Relaxed structures: P213 RuSi(100) on Pnma SrCaGe(100)

2 cells of RuSi(100) on 1 of SrCaGe(100), with [010] along [010]; the film is strained by +4.7% and −3.0% in the plane and −0.9% along its normal. The learned potential PET-MAD placed the film on the substrate, for up to three pairs of terminations. DFT then relaxed up to 6 Å on each side of the interface, with the rest of the substrate held and the rest of the film rigid, and the same atoms of each slab alone.

The interface (12 Ca, 12 Ge, 40 Ru, 40 Si and 12 Sr atoms), relaxed in r2SCAN+rVV10:
116
Lattice="4.9227 0 0 0 9.1155 0 0 0 60.48" pbc="T T F"
Sr 1.231 7.435 7.092
Ca 1.227 3.66 7.734
Ge 3.691 5.596 8.317
Ge 1.231 0.964 8.933
Ca 3.695 8.568 9.498
Sr 3.694 2.925 10.453
Sr 1.232 6.218 10.835
Ca 1.23 0.674 11.915
Ge 3.692 8.149 12.541
Ge 1.231 3.591 12.813
Ca 3.692 5.234 13.504
Sr 3.692 1.632 14.525
Sr 1.231 7.484 14.873
Ca 1.231 3.881 15.894
Ge 3.692 5.525 16.585
Ge 1.231 0.967 16.858
Ca 3.692 8.439 17.549
Sr 3.692 2.926 18.569
Sr 1.231 6.189 18.918
Ca 1.231 0.677 19.938
Ge 3.692 8.149 20.63
Ge 1.231 3.591 20.902
Ca 3.692 5.234 21.593
Sr 3.692 1.632 22.614
Sr 1.231 7.484 22.962
Ca 1.231 3.881 23.983
Ge 3.692 5.525 24.674
Ge 1.231 0.967 24.947
Ca 3.706 8.403 25.561
Sr 3.725 2.892 26.582
Sr 1.332 6.091 27.13
Ca 1.29 0.473 28.024
Ge 3.687 8.098 28.453
Ge 1.517 3.543 29.226
Sr 3.906 1.681 30.137
Ca 3.982 5.756 30.084
Ru 1.69 3.225 31.745
Ru 1.958 7.765 31.966
Si 4.446 8.475 32.12
Si 4.315 3.984 32.284
Si 1.926 0.971 32.744
Si 2.001 5.47 32.753
Ru 4.287 1.762 33.043
Ru 4.352 6.286 33.011
Ru 0.626 4.12 34.323
Si 2.856 7.707 34.264
Ru 0.589 8.694 34.3
Si 2.82 3.099 34.36
Si 0.374 1.727 35.233
Si 0.386 6.297 35.214
Ru 3.057 0.708 35.334
Ru 3.076 5.263 35.325
Ru 1.877 2.988 36.606
Ru 1.879 7.544 36.577
Si 4.553 3.999 36.689
Si 4.556 8.553 36.678
Si 2.097 0.825 37.526
Si 2.097 5.382 37.526
Ru 4.33 1.843 37.644
Ru 4.33 6.401 37.644
Ru 0.619 4.124 38.913
Ru 0.619 8.681 38.913
Si 2.846 3.101 39.027
Si 2.846 7.659 39.027
Si 0.389 1.731 39.857
Si 0.389 6.289 39.857
Ru 3.08 0.706 39.973
Ru 3.08 5.263 39.973
Ru 1.869 2.991 41.243
Ru 1.869 7.549 41.243
Si 4.562 4.007 41.358
Si 4.562 8.565 41.358
Si 2.097 0.825 42.186
Si 2.097 5.382 42.186
Ru 4.33 1.843 42.304
Ru 4.33 6.401 42.304
Ru 0.619 4.124 43.574
Ru 0.619 8.681 43.574
Si 2.846 3.101 43.687
Si 2.846 7.659 43.687
Si 0.389 1.731 44.518
Si 0.389 6.289 44.518
Ru 3.08 0.706 44.633
Ru 3.08 5.263 44.633
Ru 1.869 2.991 45.903
Ru 1.869 7.549 45.903
Si 4.562 4.007 46.018
Si 4.562 8.565 46.018
Si 2.097 0.825 46.847
Si 2.097 5.382 46.847
Ru 4.33 1.843 46.965
Ru 4.33 6.401 46.965
Ru 0.619 4.124 48.234
Ru 0.619 8.681 48.234
Si 2.846 3.101 48.348
Si 2.846 7.659 48.348
Si 0.394 1.728 49.169
Si 0.394 6.286 49.169
Ru 3.066 0.708 49.288
Ru 3.066 5.266 49.288
Ru 1.889 3.002 50.559
Si 4.585 4.017 50.644
Ru 1.889 7.559 50.559
Si 4.585 8.575 50.644
Si 2.072 0.836 51.533
Ru 4.386 1.84 51.53
Si 2.072 5.393 51.533
Ru 4.386 6.398 51.53
Si 2.884 3.207 52.941
Ru 0.558 4.03 52.882
Si 2.884 7.765 52.941
Ru 0.558 8.588 52.882
Ru 2.994 0.934 53.741
Si 0.592 1.707 53.705
Ru 2.994 5.492 53.741
Si 0.592 6.264 53.705

The strained slab of P213 RuSi(100) alone (40 Ru and 40 Si atoms), relaxed in r2SCAN+rVV10:
80
Lattice="4.9227 0 0 0 9.1155 0 0 0 35.84" pbc="T T F"
Ru 2.081 3.163 7.073
Si 4.572 3.889 7.108
Ru 2.081 7.721 7.073
Si 4.573 8.447 7.108
Si 2.049 0.894 7.856
Si 2.05 5.452 7.856
Ru 4.401 1.68 7.965
Ru 4.401 6.238 7.965
Si 2.941 3.089 9.302
Ru 0.633 4.064 9.307
Si 2.941 7.647 9.302
Ru 0.633 8.621 9.307
Si 0.415 1.681 10.188
Si 0.415 6.239 10.188
Ru 3.114 0.669 10.304
Ru 3.114 5.227 10.304
Ru 1.927 2.93 11.565
Ru 1.927 7.488 11.565
Si 4.602 3.945 11.674
Si 4.602 8.503 11.674
Si 2.147 0.771 12.506
Si 2.147 5.329 12.506
Ru 4.379 1.789 12.624
Ru 4.379 6.347 12.624
Ru 0.668 4.07 13.893
Ru 0.668 8.628 13.893
Si 2.896 3.047 14.007
Si 2.896 7.605 14.007
Si 0.438 1.677 14.837
Si 0.438 6.235 14.837
Ru 3.13 0.652 14.953
Ru 3.13 5.21 14.953
Ru 1.918 2.937 16.223
Ru 1.918 7.495 16.223
Si 4.612 3.954 16.338
Si 4.612 8.511 16.338
Si 2.147 0.771 17.166
Si 2.147 5.329 17.166
Ru 4.379 1.789 17.284
Ru 4.379 6.347 17.284
Ru 0.668 4.07 18.553
Ru 0.668 8.628 18.553
Si 2.896 3.047 18.667
Si 2.896 7.605 18.667
Si 0.438 1.677 19.498
Si 0.438 6.235 19.498
Ru 3.13 0.652 19.613
Ru 3.13 5.21 19.613
Ru 1.918 2.937 20.883
Ru 1.918 7.495 20.883
Si 4.612 3.954 20.998
Si 4.612 8.511 20.998
Si 2.147 0.771 21.827
Si 2.147 5.329 21.827
Ru 4.379 1.789 21.945
Ru 4.379 6.347 21.945
Ru 0.668 4.07 23.214
Ru 0.668 8.628 23.214
Si 2.896 3.047 23.328
Si 2.896 7.605 23.328
Si 0.444 1.675 24.148
Si 0.444 6.232 24.148
Ru 3.115 0.654 24.268
Ru 3.115 5.212 24.268
Ru 1.939 2.948 25.539
Ru 1.939 7.506 25.539
Si 4.635 3.963 25.624
Si 4.635 8.521 25.624
Si 2.121 0.782 26.513
Ru 4.436 1.786 26.51
Si 2.121 5.34 26.513
Ru 4.436 6.344 26.51
Si 2.934 3.153 27.92
Ru 0.608 3.976 27.862
Si 2.934 7.711 27.92
Ru 0.608 8.534 27.862
Ru 3.044 0.88 28.72
Si 0.641 1.653 28.685
Ru 3.044 5.438 28.72
Si 0.641 6.211 28.685
